Relaxed structures from a DFT study of Sc in place of Al paired with a vacancy of N at the 180° domain wall on (10-10) in wurtzite AlN

They can include metastable forms and reference structures, such as a clean host or a free molecule. Learned potentials proposed many of the starting structures, and made any amorphous part.

The defect with the wall at one place (Al107N107Sc, charge +1), relaxed in r2SCAN+rVV10:
215
Lattice="9.9454 0 0 0 9.3111 0 -0.0006 1.5534 24.2525" pbc="T T T"
N 2.708 2.242 0.939
N 7.681 2.242 0.942
N 2.708 5.346 0.939
N 7.679 5.346 0.946
N 2.708 8.45 0.939
N 7.68 8.449 0.942
Al 4.629 2.242 0.952
Al 9.6 2.241 0.957
Al 4.629 5.346 0.953
Al 9.599 5.345 0.963
Al 4.629 8.449 0.952
Al 9.6 8.45 0.957
N 0.24 0.69 1.815
Al 2.127 0.69 1.807
N 5.212 0.69 1.813
Al 7.099 0.69 1.808
N 0.24 3.792 1.817
Al 2.126 3.793 1.807
N 5.211 3.793 1.813
Al 7.098 3.793 1.809
N 0.24 6.899 1.817
Al 2.127 6.898 1.807
N 5.211 6.898 1.813
Al 7.098 6.898 1.809
N 2.719 0.69 3.601
Al 4.615 0.69 3.611
N 7.692 0.69 3.602
Al 9.587 0.69 3.612
N 2.719 3.793 3.601
Al 4.615 3.794 3.611
N 7.691 3.793 3.603
Al 9.587 3.793 3.613
N 2.719 6.897 3.601
Al 4.615 6.897 3.611
N 7.691 6.898 3.603
Al 9.587 6.898 3.613
N 0.233 2.241 4.497
Al 2.129 2.242 4.49
N 5.205 2.242 4.497
Al 7.101 2.242 4.491
N 0.233 5.345 4.496
Al 2.129 5.345 4.489
N 5.205 5.345 4.496
Al 7.101 5.345 4.49
N 0.233 8.45 4.497
Al 2.129 8.45 4.489
N 5.206 8.45 4.496
Al 7.101 8.45 4.49
N 2.726 2.242 6.285
Al 4.613 2.242 6.294
N 7.699 2.242 6.286
Al 9.586 2.242 6.294
N 2.727 5.345 6.284
Al 4.613 5.345 6.293
N 7.699 5.345 6.285
Al 9.586 5.345 6.293
N 2.727 8.45 6.284
Al 4.613 8.45 6.294
N 7.699 8.449 6.285
Al 9.586 8.45 6.293
Al 2.143 0.69 7.148
Al 7.114 0.69 7.148
Al 2.143 3.794 7.147
Al 7.114 3.793 7.148
Al 2.144 6.897 7.146
Al 7.114 6.897 7.147
N 0.223 0.69 7.155
N 5.194 0.69 7.158
N 0.223 3.794 7.155
N 5.194 3.793 7.158
N 0.225 6.897 7.152
N 5.194 6.897 7.157
Al 0.32 0.689 9.027
N 2.24 0.69 9.031
Al 5.293 0.69 9.03
N 7.212 0.69 9.03
Al 0.32 3.794 9.026
N 2.24 3.794 9.031
Al 5.293 3.794 9.03
N 7.212 3.794 9.03
Al 0.32 6.897 9.021
N 2.24 6.897 9.03
Al 5.293 6.897 9.029
N 7.211 6.897 9.028
Al 2.823 2.242 9.883
N 4.71 2.242 9.906
Al 7.795 2.242 9.883
N 9.683 2.242 9.896
Al 2.824 5.346 9.883
N 4.71 5.345 9.904
Al 7.795 5.347 9.882
N 9.682 5.349 9.894
Al 2.824 8.449 9.883
N 4.71 8.449 9.904
Al 7.795 8.448 9.882
N 9.682 8.446 9.894
Al 0.336 2.242 11.678
N 2.233 2.242 11.695
Al 5.314 2.242 11.689
N 7.208 2.242 11.692
N 2.234 5.347 11.694
Al 5.312 5.348 11.687
N 7.204 5.348 11.688
Al 0.339 5.354 11.674
Al 0.339 8.441 11.674
N 2.234 8.448 11.694
Al 5.312 8.447 11.687
N 7.204 8.447 11.688
Al 2.825 3.795 12.566
N 4.719 3.793 12.591
Al 7.796 3.798 12.568
N 9.695 3.805 12.56
Al 2.825 6.897 12.578
N 4.721 6.897 12.59
Al 7.794 6.897 12.575
N 9.694 6.897 12.585
Al 2.825 10 12.566
N 4.719 10.002 12.59
Al 7.796 9.997 12.568
N 9.695 9.99 12.56
Al 0.331 3.812 14.333
Al 0.331 9.984 14.333
N 2.237 3.789 14.392
Al 5.323 3.81 14.366
N 7.208 3.803 14.372
Al 0.337 6.898 14.368
N 2.236 6.898 14.383
Al 5.317 6.898 14.371
N 7.213 6.898 14.379
N 2.237 10.006 14.392
Al 5.323 9.986 14.366
N 7.208 9.992 14.372
N 9.668 2.242 15.147
Al 2.886 2.242 15.21
Al 7.784 2.242 15.237
N 4.751 2.242 15.283
N 4.723 5.347 15.277
Al 7.8 5.349 15.271
N 9.702 5.343 15.277
Al 2.831 5.351 15.268
Al 2.832 8.444 15.268
N 4.723 8.448 15.277
Al 7.8 8.447 15.271
N 9.702 8.452 15.277
Sc 0.337 2.243 17.067
Al 5.352 2.243 17.07
N 7.265 2.243 17.068
N 2.24 5.333 17.067
Al 0.333 5.374 17.072
Al 5.322 5.359 17.06
N 7.208 5.354 17.065
Al 0.333 8.423 17.072
Al 5.323 8.437 17.06
N 7.208 8.442 17.065
N 2.24 8.463 17.067
Al 2.885 3.84 17.997
N 4.751 3.789 17.965
Al 7.784 3.822 17.987
N 9.668 3.897 18.034
Al 2.83 6.898 17.977
N 4.72 6.898 17.967
Al 7.803 6.898 17.972
N 9.701 6.898 17.974
N 9.668 9.899 18.034
Al 2.885 9.955 17.997
N 4.751 10.007 17.965
Al 7.784 9.975 17.987
N 2.237 3.788 19.748
N 2.237 10.01 19.748
Al 0.329 3.817 19.805
Al 5.32 3.795 19.786
N 7.207 3.796 19.772
Al 0.332 6.899 19.778
N 2.235 6.899 19.756
Al 5.315 6.899 19.768
N 7.212 6.899 19.76
Al 0.329 9.98 19.805
Al 5.32 10.003 19.786
N 7.208 10.001 19.772
Al 2.831 2.243 20.666
N 4.721 2.243 20.658
Al 7.801 2.243 20.665
N 9.699 2.243 20.66
N 4.72 5.347 20.654
Al 2.829 5.354 20.665
Al 7.801 5.352 20.669
N 9.696 5.359 20.685
Al 2.829 8.443 20.665
Al 7.801 8.446 20.669
N 9.696 8.438 20.685
N 4.72 8.45 20.654
N 2.225 2.243 22.442
N 7.2 2.243 22.448
N 2.227 5.346 22.444
N 2.227 8.452 22.444
Al 0.337 2.243 22.474
Al 5.313 2.243 22.47
Al 5.311 5.348 22.468
N 7.197 5.349 22.451
Al 0.338 5.352 22.483
Al 0.338 8.446 22.483
Al 5.311 8.45 22.468
N 7.197 8.449 22.451
Al 2.809 3.795 23.322
N 4.726 3.795 23.319
Al 7.78 3.796 23.325
N 9.701 3.795 23.325
Al 2.809 6.899 23.323
N 4.725 6.899 23.319
Al 7.78 6.899 23.329
N 9.701 6.899 23.337
Al 2.809 10.003 23.322
N 4.726 10.003 23.319
Al 7.78 10.002 23.325
N 9.701 10.003 23.325

The defect with the wall at one place (Al107N107Sc, charge +1), relaxed in r2SCAN+rVV10:
215
Lattice="9.9454 0 0 0 9.3111 0 -0.0006 1.5534 24.2525" pbc="T T T"
N 2.729 2.242 0.936
Al 4.646 2.242 0.935
N 7.699 2.242 0.934
Al 9.618 2.242 0.927
N 2.727 5.345 0.94
Al 4.646 5.345 0.938
N 7.699 5.345 0.937
Al 9.618 5.345 0.934
N 2.727 8.449 0.939
Al 4.646 8.449 0.938
N 7.699 8.449 0.937
Al 9.618 8.45 0.933
N 0.257 0.694 1.8
Al 2.144 0.692 1.789
N 5.229 0.691 1.809
Al 7.115 0.691 1.788
N 0.257 3.79 1.8
Al 2.144 3.792 1.789
N 5.229 3.793 1.809
Al 7.115 3.792 1.788
N 0.257 6.897 1.803
Al 2.143 6.897 1.79
N 5.228 6.897 1.812
Al 7.115 6.897 1.79
N 2.735 0.693 3.597
Al 4.629 0.693 3.592
N 7.703 0.693 3.595
Al 9.597 0.699 3.579
N 2.735 3.791 3.597
Al 4.629 3.79 3.592
N 7.703 3.79 3.595
Al 9.597 3.784 3.579
N 2.731 6.897 3.602
Al 4.627 6.897 3.595
N 7.705 6.897 3.598
Al 9.6 6.897 3.584
N 0.244 2.242 4.492
Al 2.143 2.242 4.483
N 5.217 2.242 4.497
Al 7.115 2.242 4.484
N 0.245 5.332 4.464
Al 2.14 5.34 4.469
N 5.217 5.344 4.492
Al 7.115 5.342 4.473
N 0.245 8.462 4.464
Al 2.14 8.455 4.469
N 5.217 8.451 4.492
Al 7.115 8.452 4.473
Al 9.596 5.324 6.234
Al 9.596 8.472 6.234
N 2.727 2.242 6.288
Al 4.627 2.242 6.279
N 7.702 2.242 6.287
Al 9.596 2.242 6.274
N 2.735 5.334 6.286
Al 4.625 5.327 6.269
N 7.698 5.345 6.282
N 2.735 8.461 6.286
Al 4.625 8.468 6.269
N 7.698 8.45 6.282
N 0.283 6.897 7.036
Al 2.142 6.897 7.098
Al 7.091 6.898 7.138
N 0.235 0.687 7.185
Al 2.132 0.696 7.176
N 5.217 0.691 7.186
Al 7.114 0.693 7.178
N 0.235 3.797 7.185
Al 2.132 3.788 7.176
N 5.217 3.793 7.186
Al 7.114 3.791 7.178
N 5.18 6.897 7.16
N 2.734 0.693 8.968
Al 4.625 0.707 8.969
N 7.696 0.691 8.979
Al 9.595 0.723 8.981
N 2.734 3.792 8.968
Al 4.625 3.778 8.969
N 7.696 3.793 8.979
Al 9.595 3.762 8.981
Al 4.859 6.898 8.98
N 7.513 6.898 8.977
Sc 9.607 6.898 8.975
N 0.242 2.242 9.885
Al 2.132 2.242 9.885
N 5.213 2.242 9.879
Al 7.11 2.242 9.885
Al 2.145 5.288 9.916
N 5.18 5.324 9.892
Al 7.09 5.312 9.901
Al 2.145 8.507 9.916
N 5.18 8.471 9.892
Al 7.09 8.483 9.901
N 0.284 5.229 9.953
N 0.284 8.566 9.953
N 2.727 2.242 11.668
Al 4.628 2.242 11.681
N 7.701 2.242 11.671
Al 9.601 2.242 11.69
Al 4.626 5.344 11.703
N 7.7 5.342 11.674
Al 9.6 5.321 11.723
N 2.735 5.351 11.681
N 2.735 8.445 11.681
Al 4.626 8.452 11.703
N 7.7 8.454 11.674
Al 9.6 8.475 11.723
N 0.245 3.78 12.599
Al 2.135 3.786 12.583
N 5.216 3.791 12.572
Al 7.111 3.788 12.58
N 0.238 6.898 12.571
Al 2.131 6.898 12.581
N 5.22 6.898 12.569
Al 7.114 6.898 12.575
N 0.245 10.015 12.599
Al 2.135 10.01 12.583
N 5.216 10.004 12.572
Al 7.111 10.008 12.58
N 2.742 3.794 14.36
Al 4.629 3.793 14.382
N 7.711 3.793 14.362
Al 9.598 3.789 14.397
N 2.74 6.898 14.358
Al 4.628 6.898 14.381
N 7.713 6.898 14.357
Al 9.599 6.898 14.387
N 2.742 10.002 14.36
Al 4.629 10.004 14.382
N 7.711 10.003 14.362
Al 9.598 10.007 14.397
N 0.239 2.243 15.249
Al 2.158 2.243 15.241
N 5.211 2.243 15.235
Al 7.128 2.243 15.238
N 0.239 5.347 15.236
Al 2.158 5.346 15.236
N 5.211 5.346 15.231
Al 7.13 5.346 15.235
N 0.239 8.449 15.236
N 5.211 8.45 15.231
Al 7.13 8.45 15.234
Al 2.158 8.45 15.236
Al 0.341 2.243 17.127
N 2.261 2.243 17.109
Al 5.31 2.243 17.119
N 7.23 2.243 17.107
Al 0.339 5.347 17.12
N 2.259 5.346 17.105
Al 5.311 5.347 17.117
N 7.23 5.347 17.104
Al 0.339 8.45 17.12
Al 5.31 8.45 17.117
N 7.23 8.45 17.104
N 2.259 8.45 17.105
Al 2.841 3.795 17.973
N 4.727 3.795 17.977
Al 7.812 3.795 17.971
N 9.699 3.796 17.98
Al 2.84 6.898 17.971
N 4.727 6.898 17.976
Al 7.812 6.898 17.97
N 9.699 6.898 17.978
Al 2.841 10.001 17.973
N 4.727 10.001 17.977
Al 7.812 10.002 17.971
N 9.699 10.001 17.98
Al 0.351 3.795 19.776
N 2.247 3.795 19.766
Al 5.324 3.795 19.775
N 7.219 3.795 19.765
Al 0.351 6.899 19.774
N 2.247 6.899 19.765
Al 5.324 6.899 19.774
N 7.219 6.899 19.764
Al 0.351 10.001 19.776
N 2.247 10.002 19.766
Al 5.324 10.002 19.774
N 7.219 10.002 19.765
Al 2.837 2.243 20.652
N 4.733 2.243 20.658
Al 7.81 2.243 20.651
N 9.706 2.243 20.657
Al 2.837 5.347 20.652
N 4.733 5.347 20.658
Al 7.81 5.347 20.651
N 9.705 5.347 20.658
Al 2.837 8.45 20.653
N 4.733 8.45 20.659
Al 7.81 8.45 20.652
N 9.705 8.45 20.659
N 2.24 2.243 22.447
N 7.211 2.242 22.445
N 2.24 5.347 22.447
N 7.211 5.348 22.445
N 2.24 8.45 22.448
N 7.212 8.45 22.446
Al 0.353 2.243 22.453
Al 5.325 2.243 22.454
Al 0.353 5.347 22.453
Al 5.325 5.347 22.455
Al 0.353 8.45 22.455
Al 5.325 8.45 22.456
Al 2.824 3.795 23.307
N 4.744 3.795 23.316
Al 7.795 3.795 23.305
N 9.714 3.795 23.311
Al 2.824 6.899 23.309
N 4.743 6.899 23.319
Al 7.796 6.899 23.308
N 9.715 6.898 23.316
Al 2.824 10.002 23.309
N 4.743 10.002 23.318
Al 7.796 10.002 23.307
N 9.715 10.002 23.315

The defect with the wall at one place (Al107N107Sc, charge +1), relaxed in r2SCAN+rVV10:
215
Lattice="9.9454 0 0 0 9.3111 0 -0.0006 1.5534 24.2525" pbc="T T T"
N 2.714 2.241 0.939
Al 4.633 2.241 0.942
N 7.686 2.241 0.939
Al 9.606 2.241 0.94
N 2.714 5.346 0.939
Al 4.633 5.346 0.942
N 7.686 5.346 0.939
Al 9.606 5.346 0.941
N 2.714 8.449 0.94
Al 4.633 8.449 0.942
N 7.686 8.449 0.939
Al 9.606 8.449 0.942
N 0.244 0.69 1.81
Al 2.131 0.69 1.796
N 5.217 0.69 1.811
Al 7.104 0.69 1.796
N 0.245 3.794 1.806
Al 2.132 3.794 1.795
N 5.217 3.794 1.81
Al 7.103 3.794 1.794
N 0.245 6.897 1.81
Al 2.132 6.897 1.796
N 5.217 6.897 1.812
Al 7.104 6.897 1.796
N 2.724 0.69 3.601
Al 4.62 0.69 3.601
N 7.696 0.69 3.6
Al 9.592 0.691 3.598
N 2.725 3.794 3.599
Al 4.62 3.794 3.6
N 7.696 3.794 3.597
Al 9.591 3.794 3.593
N 2.724 6.897 3.601
Al 4.62 6.897 3.601
N 7.696 6.897 3.6
Al 9.592 6.897 3.598
N 0.238 2.245 4.487
Al 2.133 2.244 4.478
N 5.209 2.242 4.495
Al 7.104 2.243 4.477
N 0.238 5.342 4.487
Al 2.133 5.344 4.478
N 5.209 5.345 4.495
Al 7.104 5.345 4.478
N 0.237 8.449 4.491
Al 2.132 8.449 4.477
N 5.21 8.449 4.495
Al 7.107 8.449 4.479
N 2.731 2.245 6.285
Al 4.618 2.245 6.285
N 7.701 2.243 6.281
Al 9.587 2.249 6.272
N 2.731 5.343 6.285
Al 4.618 5.343 6.285
N 7.701 5.344 6.281
Al 9.587 5.338 6.272
N 2.731 8.45 6.286
Al 4.619 8.45 6.283
N 7.703 8.45 6.286
Al 9.59 8.45 6.279
N 0.236 0.701 7.129
Al 2.146 0.693 7.128
Al 7.115 0.693 7.136
Al 2.143 3.794 7.143
Al 7.119 3.794 7.143
N 0.236 6.887 7.129
Al 2.146 6.895 7.128
Al 7.115 6.895 7.136
N 5.193 0.691 7.158
N 0.223 3.794 7.155
N 5.198 3.794 7.159
N 5.193 6.897 7.158
Al 0.302 0.71 8.985
N 2.233 0.687 9.041
Al 5.307 0.708 9.023
N 7.209 0.702 9.025
Al 0.316 3.794 9.024
N 2.236 3.794 9.034
Al 5.298 3.794 9.027
N 7.216 3.794 9.03
Al 0.302 6.879 8.985
N 2.233 6.902 9.041
Al 5.307 6.88 9.023
N 7.209 6.887 9.025
Al 2.886 8.45 9.803
N 9.647 8.45 9.765
Al 2.826 2.248 9.886
N 4.709 2.244 9.906
Al 7.795 2.247 9.892
N 9.687 2.24 9.906
Al 2.826 5.341 9.886
N 4.708 5.345 9.906
Al 7.795 5.342 9.892
N 9.687 5.348 9.906
N 4.737 8.45 9.908
Al 7.778 8.45 9.855
N 2.236 2.229 11.692
N 7.202 2.25 11.691
Al 0.331 2.269 11.702
Al 5.318 2.255 11.691
Al 0.331 5.32 11.702
Al 5.318 5.334 11.691
N 7.202 5.339 11.691
N 2.236 5.36 11.692
Sc 0.337 8.45 11.687
Al 5.348 8.45 11.699
N 7.257 8.45 11.692
Al 2.823 3.794 12.601
N 4.715 3.794 12.592
Al 7.796 3.794 12.597
N 9.696 3.794 12.598
Al 2.877 6.858 12.621
N 4.745 6.903 12.589
Al 7.779 6.872 12.61
Al 2.876 10.042 12.62
N 4.745 9.996 12.589
Al 7.778 10.027 12.61
N 9.665 6.799 12.656
N 9.665 10.1 12.656
Al 0.331 3.795 14.401
N 2.232 3.795 14.381
Al 5.313 3.795 14.392
N 7.21 3.795 14.385
Al 0.328 6.877 14.428
N 2.235 6.905 14.374
Al 5.318 6.899 14.408
N 7.205 6.897 14.396
Al 0.329 10.023 14.428
N 2.235 9.995 14.374
Al 5.318 10.001 14.408
N 7.205 10.003 14.396
Al 2.824 2.25 15.294
N 4.718 2.243 15.279
Al 7.796 2.247 15.298
N 9.694 2.254 15.308
Al 2.824 5.339 15.294
N 4.718 5.346 15.279
Al 7.796 5.342 15.298
N 9.694 5.335 15.308
Al 2.826 8.45 15.296
N 4.718 8.45 15.282
Al 7.796 8.45 15.294
N 9.697 8.45 15.285
Al 0.335 2.248 17.099
N 2.234 2.242 17.073
Al 5.308 2.244 17.084
N 7.204 2.244 17.078
Al 0.335 5.342 17.1
N 2.234 5.348 17.073
Al 5.308 5.346 17.084
N 7.204 5.345 17.078
Al 0.334 8.45 17.091
N 2.232 8.45 17.072
Al 5.31 8.45 17.087
N 7.207 8.45 17.076
Al 2.823 3.795 17.979
N 4.718 3.795 17.969
Al 7.793 3.795 17.982
N 9.691 3.795 17.984
Al 2.823 6.899 17.978
N 4.719 6.899 17.968
Al 7.794 6.898 17.979
N 9.692 6.899 17.974
Al 2.823 10.002 17.978
N 4.719 10.002 17.968
Al 7.794 10.003 17.979
N 9.692 10.002 17.974
Al 0.333 3.795 19.779
N 2.232 3.795 19.762
Al 5.306 3.795 19.77
N 7.203 3.795 19.765
Al 0.333 6.899 19.773
N 2.232 6.899 19.762
Al 5.306 6.899 19.77
N 7.204 6.899 19.763
Al 0.333 10.002 19.773
N 2.232 10.002 19.761
Al 5.306 10.002 19.77
N 7.204 10.002 19.763
Al 2.824 2.243 20.657
N 4.718 2.243 20.656
Al 7.796 2.243 20.658
N 9.691 2.242 20.66
Al 2.824 5.347 20.657
N 4.718 5.347 20.656
Al 7.796 5.347 20.657
N 9.691 5.348 20.66
Al 2.824 8.45 20.656
N 4.718 8.45 20.656
Al 7.796 8.45 20.657
N 9.691 8.45 20.659
N 2.226 2.243 22.446
N 7.198 2.243 22.447
N 2.226 5.347 22.446
N 7.198 5.347 22.447
N 2.226 8.451 22.446
N 7.198 8.451 22.446
Al 0.338 2.242 22.46
Al 5.311 2.243 22.458
Al 0.338 5.347 22.46
Al 5.311 5.347 22.458
Al 0.338 8.451 22.459
Al 5.311 8.451 22.457
Al 2.81 3.795 23.313
N 4.729 3.795 23.317
Al 7.782 3.795 23.313
N 9.702 3.795 23.317
Al 2.81 6.899 23.313
N 4.729 6.899 23.318
Al 7.782 6.899 23.313
N 9.702 6.899 23.318
Al 2.81 10.002 23.314
N 4.729 10.002 23.318
Al 7.782 10.002 23.314
N 9.702 10.002 23.319

The defect with the wall at one place (Al107N107Sc, charge +1), relaxed in r2SCAN+rVV10:
215
Lattice="9.9454 0 0 0 9.3111 0 -0.0006 1.5534 24.2525" pbc="T T T"
N 2.72 2.241 0.938
Al 4.638 2.241 0.94
N 7.691 2.241 0.939
Al 9.611 2.241 0.938
N 2.72 5.346 0.938
Al 4.638 5.346 0.94
N 7.691 5.346 0.939
Al 9.611 5.346 0.938
N 2.719 8.449 0.939
Al 4.638 8.449 0.941
N 7.692 8.449 0.94
Al 9.611 8.449 0.94
N 0.252 0.69 1.805
Al 2.138 0.69 1.795
N 5.224 0.69 1.809
Al 7.11 0.69 1.796
N 0.252 3.794 1.801
Al 2.139 3.794 1.794
N 5.223 3.794 1.809
Al 7.11 3.794 1.794
N 0.252 6.897 1.805
Al 2.138 6.897 1.796
N 5.224 6.897 1.809
Al 7.11 6.897 1.796
N 2.734 0.69 3.598
Al 4.628 0.69 3.597
N 7.706 0.691 3.598
Al 9.601 0.691 3.591
N 2.735 3.794 3.596
Al 4.628 3.794 3.597
N 7.705 3.794 3.595
Al 9.6 3.794 3.585
N 2.734 6.897 3.598
Al 4.628 6.897 3.598
N 7.706 6.897 3.598
Al 9.601 6.896 3.592
N 0.249 2.247 4.479
Al 2.148 2.243 4.48
N 5.22 2.241 4.493
Al 7.117 2.243 4.479
N 0.249 5.341 4.479
Al 2.148 5.344 4.48
N 5.22 5.346 4.493
Al 7.117 5.344 4.479
N 0.25 8.449 4.481
Al 2.147 8.449 4.479
N 5.222 8.449 4.493
Al 7.12 8.449 4.481
N 2.739 2.244 6.284
Al 4.636 2.243 6.279
N 7.707 2.245 6.281
Al 9.605 2.253 6.257
N 2.739 5.343 6.284
Al 4.636 5.344 6.279
N 7.707 5.343 6.281
Al 9.605 5.335 6.257
N 2.739 8.45 6.284
Al 4.637 8.449 6.277
N 7.711 8.45 6.284
Al 9.61 8.45 6.261
N 0.257 0.705 7.139
N 0.257 6.883 7.139
Al 2.149 0.692 7.153
N 5.223 0.688 7.184
Al 7.117 0.693 7.155
N 0.246 3.794 7.178
Al 2.142 3.794 7.164
N 5.222 3.794 7.181
Al 7.116 3.794 7.167
Al 2.149 6.895 7.153
N 5.223 6.9 7.184
Al 7.117 6.895 7.155
Al 9.61 0.723 8.906
Al 9.61 6.865 8.906
N 2.755 0.69 8.973
Al 4.643 0.692 8.973
N 7.723 0.698 8.963
N 2.736 3.794 8.97
Al 4.624 3.794 8.966
N 7.712 3.794 8.973
Al 9.599 3.794 8.969
N 2.755 6.899 8.973
Al 4.643 6.896 8.973
N 7.723 6.89 8.963
N 0.286 8.45 9.685
N 0.239 2.238 9.843
Al 2.158 2.242 9.829
N 5.201 2.244 9.841
Al 7.121 2.247 9.835
Al 2.158 5.346 9.829
N 5.201 5.344 9.841
Al 7.121 5.341 9.835
N 0.239 5.35 9.843
Al 2.15 8.45 9.789
Al 7.144 8.45 9.798
N 5.243 8.45 9.862
N 2.253 2.229 11.713
Al 0.33 2.273 11.726
Al 5.278 2.254 11.714
N 7.187 2.259 11.72
Al 0.33 5.315 11.726
Al 5.279 5.335 11.714
N 7.187 5.33 11.72
N 2.253 5.359 11.713
Al 5.356 8.45 11.725
N 7.385 8.45 11.713
Sc 9.817 8.45 11.653
Al 2.821 3.794 12.598
N 4.699 3.794 12.598
Al 7.796 3.794 12.594
N 9.684 3.794 12.596
Al 2.828 6.9 12.588
N 4.723 6.918 12.585
Al 2.828 10 12.588
N 4.723 9.981 12.585
N 9.637 0.839 12.69
N 9.637 6.75 12.689
Al 7.755 6.814 12.653
Al 7.755 10.086 12.653
Al 0.32 3.795 14.407
N 2.218 3.795 14.38
Al 5.306 3.794 14.398
N 7.204 3.795 14.389
Al 0.33 6.876 14.437
N 2.229 6.907 14.37
Al 5.288 6.899 14.417
N 7.175 6.894 14.417
Al 0.33 10.024 14.437
N 2.229 9.993 14.37
Al 5.287 10.001 14.417
N 7.175 10.006 14.417
Al 2.81 2.25 15.289
N 4.704 2.246 15.281
Al 7.786 2.251 15.312
N 9.684 2.255 15.318
Al 2.81 5.34 15.289
N 4.704 5.343 15.281
Al 7.786 5.338 15.312
N 9.684 5.334 15.318
Al 2.81 8.45 15.296
N 4.701 8.45 15.29
Al 7.781 8.45 15.304
N 9.682 8.45 15.285
Al 0.328 2.249 17.106
N 2.226 2.241 17.073
Al 5.297 2.244 17.088
N 7.193 2.245 17.087
Al 0.328 5.341 17.106
N 2.226 5.348 17.073
Al 5.297 5.345 17.088
N 7.193 5.344 17.087
Al 0.323 8.45 17.094
N 2.22 8.45 17.074
Al 5.3 8.45 17.092
N 7.197 8.45 17.084
Al 2.815 3.795 17.979
N 4.71 3.795 17.972
Al 7.786 3.795 17.99
N 9.683 3.795 17.991
Al 2.814 6.899 17.979
N 4.71 6.898 17.971
Al 7.786 6.897 17.985
N 9.683 6.899 17.978
Al 2.814 10.002 17.979
N 4.71 10.002 17.971
Al 7.786 10.003 17.985
N 9.683 10.002 17.977
Al 0.33 3.795 19.782
N 2.228 3.795 19.764
Al 5.3 3.795 19.773
N 7.198 3.795 19.771
Al 0.328 6.899 19.776
N 2.227 6.899 19.763
Al 5.301 6.898 19.772
N 7.199 6.898 19.768
Al 0.329 10.002 19.775
N 2.227 10.002 19.763
Al 5.301 10.003 19.772
N 7.199 10.002 19.768
Al 2.821 2.243 20.657
N 4.715 2.243 20.658
Al 7.793 2.243 20.661
N 9.688 2.241 20.663
Al 2.821 5.347 20.657
N 4.715 5.347 20.658
Al 7.793 5.347 20.661
N 9.688 5.348 20.662
Al 2.821 8.45 20.657
N 4.715 8.45 20.657
Al 7.793 8.45 20.66
N 9.688 8.45 20.66
N 2.225 2.243 22.447
N 7.197 2.243 22.45
N 2.225 5.347 22.447
N 7.197 5.347 22.45
N 2.225 8.451 22.447
N 7.197 8.451 22.448
Al 0.339 2.242 22.46
Al 5.311 2.243 22.458
Al 0.339 5.348 22.46
Al 5.311 5.347 22.458
Al 0.338 8.451 22.459
Al 5.311 8.451 22.457
Al 2.812 3.795 23.313
N 4.73 3.795 23.317
Al 7.783 3.795 23.314
N 9.702 3.795 23.316
Al 2.812 6.899 23.313
N 4.73 6.899 23.317
Al 7.783 6.899 23.314
N 9.702 6.899 23.316
Al 2.811 10.002 23.314
N 4.73 10.002 23.317
Al 7.783 10.002 23.315
N 9.703 10.002 23.318
